Relaxed point defects in Pd5Zn (Cmcm)

Each is one defect in a periodic cell, named by the atoms that it adds and removes. Nearby atoms may have rearranged, and its site needn't be the most stable one. Unless it was free, the lattice is the bulk crystal's, which may come from another functional.

One interstitial C atom (CPd150Zn30, net moment 14.1 μB), relaxed in r2SCAN with the lattice free:
181
Lattice="-11.6361 0 0 17.4542 -4.3141 0 0 0 53.2809" pbc="T T T"
Pd 0.002 -2.586 0.816
Pd 3.879 -2.586 0.816
Pd 7.759 -2.586 0.816
Pd -5.817 -0.851 1.717
Pd -1.939 -0.851 1.717
Pd 1.94 -0.85 1.715
Pd 5.818 -3.486 2.569
Pd 9.699 -3.486 2.569
Pd 13.577 -3.486 2.573
Pd -3.878 -1.753 3.471
Pd 0.003 -1.749 3.473
Pd 3.878 -1.749 3.473
Zn -9.696 -0.024 4.312
Zn -5.814 -0.024 4.321
Zn -1.941 -0.024 4.321
Pd 1.94 -2.606 5.171
Pd 5.812 -2.613 5.162
Pd 9.705 -2.613 5.162
Pd -7.754 -0.874 6.069
Pd -3.878 -0.876 6.061
Pd -0.001 -0.874 6.069
Pd 3.871 -3.51 6.927
Pd 7.759 -3.511 6.893
Pd 11.646 -3.51 6.927
Pd -1.931 -1.778 7.811
Pd 5.812 -1.778 7.811
Pd 1.94 -1.749 7.834
Zn -7.752 -0.048 8.699
Zn -3.878 -0.05 8.697
Zn -0.003 -0.048 8.699
Pd 0.031 -2.652 9.517
Pd 3.85 -2.652 9.517
Pd 7.759 -2.663 9.469
Pd -5.809 -0.895 10.382
Pd -1.946 -0.895 10.382
Pd 1.94 -0.877 10.458
Pd 5.792 -3.541 11.321
Pd 9.725 -3.541 11.321
Pd 13.577 -3.538 11.485
Pd -3.878 -1.911 12.036
Pd -0.031 -1.812 12.068
Pd 3.912 -1.812 12.068
C -3.878 -0.302 13.315
Pd -9.696 -0.176 13.315
Pd -5.863 -0.109 13.315
Pd -1.892 -0.109 13.315
Pd -3.878 -1.911 14.594
Pd -0.031 -1.812 14.562
Pd 3.912 -1.812 14.562
Pd 13.577 -3.538 15.145
Pd 5.792 -3.541 15.309
Pd 9.725 -3.541 15.309
Pd -5.809 -0.895 16.248
Pd -1.946 -0.895 16.248
Pd 1.94 -0.877 16.172
Pd 0.031 -2.652 17.113
Pd 3.85 -2.652 17.113
Pd 7.759 -2.663 17.161
Zn -7.752 -0.048 17.931
Zn -3.878 -0.05 17.933
Zn -0.003 -0.048 17.931
Pd -1.931 -1.778 18.819
Pd 5.812 -1.778 18.819
Pd 1.94 -1.749 18.796
Pd 3.871 -3.51 19.703
Pd 7.759 -3.511 19.737
Pd 11.646 -3.51 19.703
Pd -7.754 -0.874 20.561
Pd -3.878 -0.876 20.569
Pd -0.001 -0.874 20.561
Pd 1.94 -2.606 21.459
Pd 5.812 -2.613 21.468
Pd 9.705 -2.613 21.468
Zn -9.696 -0.024 22.318
Zn -5.814 -0.024 22.309
Zn -1.941 -0.024 22.309
Pd -3.878 -1.753 23.159
Pd 0.003 -1.749 23.158
Pd 3.878 -1.749 23.158
Pd 5.818 -3.486 24.061
Pd 9.699 -3.486 24.061
Pd 13.577 -3.486 24.057
Pd -5.817 -0.851 24.913
Pd -1.939 -0.851 24.913
Pd 1.94 -0.85 24.915
Pd 0.002 -2.586 25.814
Pd 3.879 -2.586 25.814
Pd 7.759 -2.586 25.814
Zn 13.577 -4.313 26.659
Zn -11.636 0 26.661
Zn -7.756 0 26.661
Pd -1.938 -1.727 27.507
Pd 1.94 -1.728 27.508
Pd 5.819 -1.727 27.507
Pd 3.88 -3.462 28.408
Pd 7.759 -3.462 28.407
Pd 11.637 -3.462 28.408
Pd -7.757 -0.826 29.262
Pd -3.878 -0.827 29.26
Pd 0.001 -0.826 29.262
Pd 1.94 -2.563 30.165
Pd 5.819 -2.563 30.164
Pd 9.698 -2.563 30.164
Zn 7.759 -4.288 31.009
Zn 11.637 -4.287 31.009
Zn 15.516 -4.287 31.009
Pd -3.878 -1.698 31.857
Pd 0.001 -1.699 31.857
Pd 3.88 -1.699 31.857
Pd 5.819 -3.435 32.76
Pd 9.698 -3.435 32.76
Pd 13.577 -3.435 32.76
Pd -5.817 -0.801 33.608
Pd -1.938 -0.801 33.608
Pd 1.94 -0.801 33.608
Pd 0.001 -2.547 34.512
Pd 3.88 -2.547 34.512
Pd 7.759 -2.547 34.511
Zn 5.819 -4.266 35.396
Zn 9.698 -4.266 35.396
Zn 13.577 -4.265 35.396
Pd -1.939 -1.658 36.186
Pd 1.94 -1.658 36.186
Pd 5.819 -1.658 36.186
Pd 3.88 -3.428 37.106
Pd 7.759 -3.428 37.106
Pd 11.637 -3.428 37.106
Pd -7.756 -0.77 38.046
Pd -3.878 -0.77 38.046
Pd 0.001 -0.77 38.046
Pd 1.94 -2.463 38.723
Pd 5.819 -2.463 38.723
Pd 9.698 -2.463 38.723
Pd 7.759 -4.151 39.955
Pd 11.637 -4.15 39.955
Pd 15.516 -4.15 39.955
Pd 1.94 -2.463 41.188
Pd 5.819 -2.463 41.188
Pd 9.698 -2.463 41.188
Pd -7.756 -0.77 41.865
Pd -3.878 -0.77 41.865
Pd 0.001 -0.77 41.865
Pd 3.88 -3.428 42.804
Pd 7.759 -3.428 42.805
Pd 11.637 -3.428 42.804
Pd -1.939 -1.658 43.724
Pd 1.94 -1.658 43.724
Pd 5.819 -1.658 43.724
Zn 5.819 -4.266 44.515
Zn 9.698 -4.266 44.515
Zn 13.577 -4.265 44.515
Pd 0.001 -2.547 45.399
Pd 3.88 -2.547 45.399
Pd 7.759 -2.547 45.399
Pd -5.817 -0.801 46.303
Pd -1.938 -0.801 46.303
Pd 1.94 -0.801 46.303
Pd 5.819 -3.435 47.151
Pd 9.698 -3.435 47.151
Pd 13.577 -3.435 47.151
Pd -3.878 -1.698 48.054
Pd 0.001 -1.699 48.054
Pd 3.88 -1.699 48.054
Zn 7.759 -4.288 48.902
Zn 11.637 -4.287 48.902
Zn 15.516 -4.287 48.902
Pd 1.94 -2.563 49.746
Pd 5.819 -2.563 49.747
Pd 9.698 -2.563 49.747
Pd -7.757 -0.826 50.649
Pd 0.001 -0.826 50.649
Pd -3.878 -0.827 50.651
Pd 3.88 -3.462 51.503
Pd 7.759 -3.462 51.504
Pd 11.637 -3.462 51.503
Pd -1.938 -1.727 52.403
Pd 1.94 -1.728 52.402
Pd 5.819 -1.727 52.403
Zn -11.636 0 53.249
Zn -7.756 0 53.249
Zn 13.577 -4.313 53.251
